Relaxed structures: P-1 HfZrO4(001) [baddeleyite (001)] on P4/nmm WO3(001)

1 cell of HfZrO4(001) on 1 of WO3(001), with [010] along [100]; the film is strained by +3.6% and +2.1% in the plane and −2.6% along its normal. The learned potential PET-MAD placed the film on the substrate, for up to three pairs of terminations. DFT then relaxed up to 6 Å on each side of the interface, with the rest of the substrate held and the rest of the film rigid, and the same atoms of each slab alone.

The interface (8 Hf, 68 O, 12 W and 8 Zr atoms), relaxed in r2SCAN+rVV10:
96
Lattice="5.3025 0 0 0 5.3025 0 0 0 57.6" pbc="T T F"
O 0 2.65 7.186
W 0.006 2.653 8.87
O 1.351 1.299 9.145
O 3.949 1.298 9.147
O 1.346 4.006 9.135
O 3.942 3.998 9.135
W 2.656 0.001 9.561
O 5.3 2.655 11.193
O 2.653 5.3 11.279
W 0 2.651 12.948
O 1.326 1.326 13.204
O 3.977 1.326 13.204
O 1.326 3.977 13.204
O 3.977 3.977 13.204
W 2.651 0 13.461
O 0 2.651 15.115
O 2.651 0 15.214
W 0 2.651 16.868
O 1.326 1.326 17.125
O 3.977 1.326 17.125
O 1.326 3.977 17.125
O 3.977 3.977 17.125
W 2.651 0 17.381
O 0 2.651 19.035
O 2.651 0 19.134
W 0 2.651 20.788
O 1.326 1.326 21.045
O 3.977 1.326 21.045
O 1.326 3.977 21.045
O 3.977 3.977 21.045
W 2.651 0 21.302
O 0 2.651 22.956
O 2.651 0 23.055
W 0 2.651 24.709
O 1.326 1.326 24.965
O 3.977 1.326 24.965
O 1.326 3.977 24.965
O 3.977 3.977 24.965
W 2.639 5.274 25.15
O 0.105 2.941 26.866
O 2.617 5.077 26.917
O 4.704 0.924 28.201
O 2.083 1.815 28.264
W 0.622 2.724 28.612
W 3.295 0.042 28.723
O 4.055 3.766 29.079
O 1.374 4.352 29.175
O 3.072 0.824 30.344
O 0.303 1.9 30.294
Hf 1.421 5.281 31.456
O 2.369 3.55 31.554
Zr 4.01 2.462 31.77
O 5.027 4.249 31.918
O 2.86 0.802 32.78
O 0.342 1.228 32.879
O 3.602 3.057 33.799
Zr 4.48 4.949 33.899
Hf 1.848 1.989 34.295
O 0.874 3.813 34.463
O 2.989 0.359 35.285
O 0.282 0.817 35.443
O 2.448 2.706 36.204
Hf 1.416 4.516 36.407
Zr 4.053 1.531 36.842
O 5.114 3.339 37.042
O 2.909 5.206 37.806
O 0.355 0.375 37.994
O 3.459 2.238 38.757
Zr 4.518 4.05 38.957
Hf 1.853 1.061 39.39
O 0.822 2.87 39.591
O 2.993 4.768 40.351
O 0.288 5.215 40.534
O 2.459 1.813 41.291
Hf 1.427 3.622 41.493
Zr 4.065 0.637 41.928
O 5.125 2.446 42.128
O 2.92 4.312 42.892
O 0.366 4.784 43.08
O 3.471 1.344 43.843
Zr 4.529 3.156 44.043
Hf 1.864 0.168 44.476
O 0.834 1.977 44.677
O 3.027 3.897 45.386
O 0.324 4.291 45.714
O 2.53 0.942 46.335
Hf 1.422 2.68 46.637
Zr 4.053 5.034 46.993
O 5.224 1.449 47.322
O 2.91 3.5 47.863
O 0.431 3.697 48.457
O 3.354 0.536 48.87
Zr 4.618 2.069 49.332
Hf 2.019 4.534 49.525
O 0.714 0.838 50.058
O 3.273 3.265 50.413

The strained slab of P-1 HfZrO4(001) [baddeleyite (001)] alone (8 Hf, 32 O and 8 Zr atoms), relaxed in r2SCAN+rVV10:
48
Lattice="5.3025 0 0 0 5.3025 0 0 0 33.6" pbc="T T F"
O 0.025 1.42 6.827
O 2.575 3.828 7.227
Hf 1.267 0.161 7.726
Zr 3.991 2.61 7.927
O 5.232 4.165 8.371
O 2.872 0.982 8.805
O 0.381 1.203 9.371
O 3.386 3.232 9.941
Zr 4.525 4.97 10.247
Hf 1.863 2.022 10.608
O 0.763 3.758 10.897
O 2.957 0.401 11.532
O 0.251 0.799 11.849
O 2.447 2.718 12.562
Hf 1.416 4.527 12.765
Zr 4.053 1.542 13.199
O 5.113 3.351 13.4
O 2.909 5.217 14.164
O 0.355 0.386 14.351
O 3.459 2.249 15.115
Zr 4.517 4.061 15.314
Hf 1.853 1.072 15.747
O 0.822 2.882 15.949
O 2.993 4.78 16.709
O 0.287 5.227 16.892
O 2.459 1.824 17.648
Hf 1.427 3.633 17.851
Zr 4.064 0.649 18.286
O 5.125 2.457 18.486
O 2.92 4.324 19.25
O 0.366 4.795 19.438
O 3.47 1.356 20.201
Zr 4.529 3.167 20.401
Hf 1.864 0.179 20.834
O 0.833 1.988 21.035
O 3.027 3.909 21.743
O 0.324 4.303 22.071
O 2.53 0.953 22.692
Hf 1.422 2.691 22.994
Zr 4.053 5.045 23.351
O 5.224 1.46 23.679
O 2.909 3.511 24.22
O 0.431 3.708 24.815
O 3.354 0.547 25.227
Zr 4.618 2.08 25.689
Hf 2.019 4.546 25.883
O 0.714 0.85 26.415
O 3.272 3.277 26.771

The strained slab of P-1 HfZrO4(001) [baddeleyite (001)] alone (8 Hf, 32 O and 8 Zr atoms), relaxed in r2SCAN+rVV10:
48
Lattice="5.3025 0 0 0 5.3025 0 0 0 33.6" pbc="T T F"
O 0.173 0.558 6.84
O 2.893 2.91 7.241
Zr 4.204 4.588 7.7
Hf 1.471 1.739 7.978
O 0.258 3.311 8.376
O 2.58 0.103 8.819
O 5.123 0.363 9.364
O 2.09 2.392 9.946
Hf 0.981 4.152 10.235
Zr 3.633 1.183 10.607
O 4.753 2.93 10.89
O 2.523 4.851 11.532
O 5.284 5.257 11.846
O 3.067 1.846 12.572
Zr 4.125 3.658 12.772
Hf 1.46 0.669 13.204
O 0.43 2.479 13.406
O 2.601 4.377 14.166
O 5.198 4.824 14.349
O 2.067 1.421 15.105
Hf 1.035 3.23 15.308
Zr 3.672 0.246 15.743
O 4.732 2.054 15.943
O 2.528 3.921 16.707
O 5.277 4.392 16.895
O 3.078 0.953 17.658
Zr 4.136 2.764 17.858
Hf 1.472 5.078 18.291
O 0.441 1.585 18.492
O 2.612 3.483 19.252
O 5.209 3.93 19.435
O 2.078 0.528 20.192
Hf 1.046 2.337 20.394
Zr 3.684 4.655 20.829
O 4.744 1.161 21.029
O 2.526 3.056 21.753
O 5.288 3.455 22.07
O 3.051 0.079 22.705
Zr 4.186 1.821 22.997
Hf 1.531 4.151 23.37
O 0.406 0.606 23.672
O 2.696 2.642 24.238
O 5.247 2.912 24.788
O 2.265 5.007 25.221
Hf 1.048 1.274 25.632
Zr 3.626 3.736 25.897
O 4.935 0.094 26.389
O 2.352 2.46 26.764
